Relaxed crystal structures

CuMnInSe3 (Cm), relaxed in r2SCAN:
{"group": "Cm", "cell": {"a": 13.67, "b": 4.126, "c": 5.803, "beta": 115.12}, "sites": [["Cu", "2a", 0, 0, 0], ["Mn", "2a", 0.3411, 0, 0.3531], ["In", "2a", 0.666, 0, 0.6902], ["Se", "2a", 0.1635, 0, 0.4038], ["Se", "2a", 0.4981, 0, 0.7842], ["Se", "2a", 0.8455, 0, 0.1054]]}

Cu2MnSnSe4 (I-42m), relaxed in r2SCAN:
{"group": "I-42m", "cell": {"a": 5.763, "c": 11.413}, "sites": [["Mn", "2a", 0, 0, 0], ["Sn", "2b", 0, 0, 0.5], ["Cu", "4d", 0, 0.5, 0.25], ["Se", "8i", 0.2468, 0.2468, 0.1362]]}

K2MnSiSe4 (I-42m), relaxed in r2SCAN:
{"group": "I-42m", "cell": {"a": 8.037, "c": 6.582}, "sites": [["Mn", "2a", 0, 0, 0], ["Si", "2b", 0, 0, 0.5], ["K", "4c", 0, 0.5, 0], ["Se", "8i", 0.158, 0.158, 0.2818]]}

Na2MnSiSe4 (I-4), relaxed in r2SCAN:
{"group": "I-4", "cell": {"a": 6.679, "c": 9.515}, "sites": [["Mn", "2a", 0, 0, 0], ["Na", "2b", 0, 0, 0.5], ["Si", "2c", 0, 0.5, 0.25], ["Na", "2d", 0, 0.5, 0.75], ["Se", "8g", 0.1863, 0.2777, 0.1236]]}

Ag2MnSnSe4 (I-4), relaxed in r2SCAN:
{"group": "I-4", "cell": {"a": 6.09, "c": 11.683}, "sites": [["Mn", "2a", 0, 0, 0], ["Ag", "2b", 0, 0, 0.5], ["Sn", "2c", 0, 0.5, 0.25], ["Ag", "2d", 0, 0.5, 0.75], ["Se", "8g", 0.2344, 0.2496, 0.1231]]}

Na2MnZrSe4 (I-4), relaxed in r2SCAN:
{"group": "I-4", "cell": {"a": 6.57, "c": 11.112}, "sites": [["Mn", "2a", 0, 0, 0], ["Na", "2b", 0, 0, 0.5], ["Zr", "2c", 0, 0.5, 0.25], ["Na", "2d", 0, 0.5, 0.75], ["Se", "8g", 0.2042, 0.2511, 0.124]]}

K2MnTiSe4 (I-4), relaxed in r2SCAN:
{"group": "I-4", "cell": {"a": 7.353, "c": 9.108}, "sites": [["Mn", "2a", 0, 0, 0], ["K", "2b", 0, 0, 0.5], ["Ti", "2c", 0, 0.5, 0.25], ["K", "2d", 0, 0.5, 0.75], ["Se", "8g", 0.1575, 0.2679, 0.1159]]}

K2MnTiSe4 (I-42m), relaxed in r2SCAN:
{"group": "I-42m", "cell": {"a": 8.128, "c": 6.587}, "sites": [["Mn", "2a", 0, 0, 0], ["Ti", "2b", 0, 0, 0.5], ["K", "4c", 0, 0.5, 0], ["Se", "8i", 0.162, 0.162, 0.2675]]}

Cd3MnSe4 (I-42m), relaxed in r2SCAN:
{"group": "I-42m", "cell": {"a": 6.069, "c": 12.12}, "sites": [["Mn", "2a", 0, 0, 0], ["Cd", "2b", 0, 0, 0.5], ["Cd", "4d", 0, 0.5, 0.25], ["Se", "8i", 0.2417, 0.2417, 0.1212]]}

Cd3MnTe2Se2 (C2), relaxed in r2SCAN:
{"group": "C2", "cell": {"a": 14.015, "b": 6.285, "c": 6.283, "beta": 116.51}, "sites": [["Mn", "2a", 0, 0.023, 0], ["Cd", "2b", 0, 0.4731, 0.5], ["Cd", "4c", 0.2502, 0.4916, 0.2298], ["Se", "4c", 0.1219, 0.2365, 0.8786], ["Te", "4c", 0.1211, 0.7518, 0.3623]]}
